Relaxed point defects in Ni2MgO3 (Fm-3m)

Each is one defect in a periodic cell, named by the atoms that it adds and removes. Nearby atoms may have rearranged, and its site needn't be the most stable one. Unless it was free, the lattice is the bulk crystal's, which may come from another functional.

One interstitial H atom (HMg18Ni36O54, net moment 1 μB), relaxed in r2SCAN with the lattice free:
109
Lattice="-0.0004 -6.3023 -6.2605 -6.261 0 -6.261 25.0325 -0.0095 0.0113" pbc="T T T"
O -4.175 -6.297 -10.449
Ni 10.432 -6.3 -10.439
O 12.516 -6.277 -10.423
Ni 14.601 -6.291 -10.433
O 16.691 -6.299 -10.437
Ni 18.775 -6.293 -10.435
Ni 0.008 -4.228 -10.444
O 2.099 -4.222 -10.444
O -2.079 -6.297 -8.353
Ni 0.007 -6.302 -8.365
O 18.775 -6.268 -8.36
O -4.171 -4.191 -8.358
O 0.006 -4.218 -8.353
O 4.177 -4.222 -8.367
Ni 6.266 -4.236 -8.368
O 8.355 -4.219 -8.362
Ni 18.773 -4.183 -8.358
Ni 0.007 -2.118 -8.358
O 6.263 -2.136 -8.369
Ni 16.687 -6.291 -8.346
Ni 20.862 -6.292 -8.347
Mg -2.063 -4.22 -8.343
Mg 2.079 -4.235 -8.346
Mg 10.461 -4.231 -8.325
O 12.517 -4.208 -8.338
Mg 14.571 -4.219 -8.317
O 16.681 -4.191 -8.349
Mg 4.194 -2.107 -8.341
O 0.005 -6.297 -6.272
Ni 2.097 -6.302 -6.274
O 16.677 -6.277 -6.262
O 20.875 -6.268 -6.26
Ni 22.951 -6.293 -6.26
Mg 18.775 -6.167 -6.26
Ni 12.518 -4.449 -6.264
O 6.267 -4.253 -6.274
O -2.075 -4.198 -6.271
Ni 0.007 -4.197 -6.274
O 2.085 -4.218 -6.274
Ni 4.176 -4.228 -6.276
Ni 8.361 -4.236 -6.272
O 10.448 -4.229 -6.27
O 14.593 -4.208 -6.263
Ni 16.675 -4.188 -6.26
O 18.777 -4.154 -6.262
Ni 20.873 -4.183 -6.258
H 12.523 -2.932 -6.268
Ni 6.261 -2.206 -6.268
O -4.173 -2.086 -6.272
Ni -2.08 -2.1 -6.275
O 0.003 -2.11 -6.271
Ni 2.091 -2.118 -6.275
O 4.164 -2.141 -6.274
O 8.362 -2.136 -6.27
Ni 10.404 -2.085 -6.267
Ni 14.637 -2.065 -6.263
O 16.694 -2.089 -6.261
Ni 18.778 -2.09 -6.263
O 12.525 -1.842 -6.27
O 6.263 -0.243 -6.27
Mg 0.009 -0.022 -6.276
Ni 4.182 -0.048 -6.273
Ni 8.34 -0.03 -6.266
O 0.003 -4.198 -4.193
Mg 2.075 -4.22 -4.204
O 4.177 -4.214 -4.183
Mg 10.47 -4.24 -4.215
O 12.525 -4.229 -4.194
Mg 14.579 -4.231 -4.207
O 16.688 -4.193 -4.173
Ni 18.775 -4.188 -4.16
O 20.864 -4.191 -4.166
Mg 22.964 -4.218 -4.188
O -2.083 -2.094 -4.184
Ni 0.007 -2.1 -4.188
O 2.094 -2.111 -4.184
Mg 4.198 -2.105 -4.205
O 6.267 -2.141 -4.171
Mg 8.334 -2.107 -4.2
O 10.448 -2.105 -4.193
O 14.602 -2.095 -4.185
Mg 16.704 -2.08 -4.189
O 18.776 -2.089 -4.179
Mg 20.85 -2.08 -4.191
Ni -2.081 -0.001 -4.187
O 0.006 -0.014 -4.185
Ni 2.097 -0.015 -4.189
O 4.187 -0.027 -4.194
Ni 6.266 -0.048 -4.189
O 8.345 -0.023 -4.19
Ni 12.522 -2.085 -4.149
O 0.004 -2.086 -2.095
Mg 2.077 -2.081 -2.084
O 4.178 -2.111 -2.101
O 8.357 -2.122 -2.103
Mg 14.59 -2.1 -2.075
O 16.7 -2.095 -2.087
Ni 18.779 -2.065 -2.122
O 20.856 -2.09 -2.08
Mg 22.968 -2.08 -2.074
O 2.09 -0.008 -2.097
Ni 4.183 -0.015 -2.103
O 6.269 -0.022 -2.104
Ni 8.355 -0.02 -2.1
O 10.444 -0.023 -2.091
Ni 12.52 -0.03 -2.086
O 14.599 -0.012 -2.084
O 4.178 -0.014 -0.013
O 8.359 -0.022 -0.015
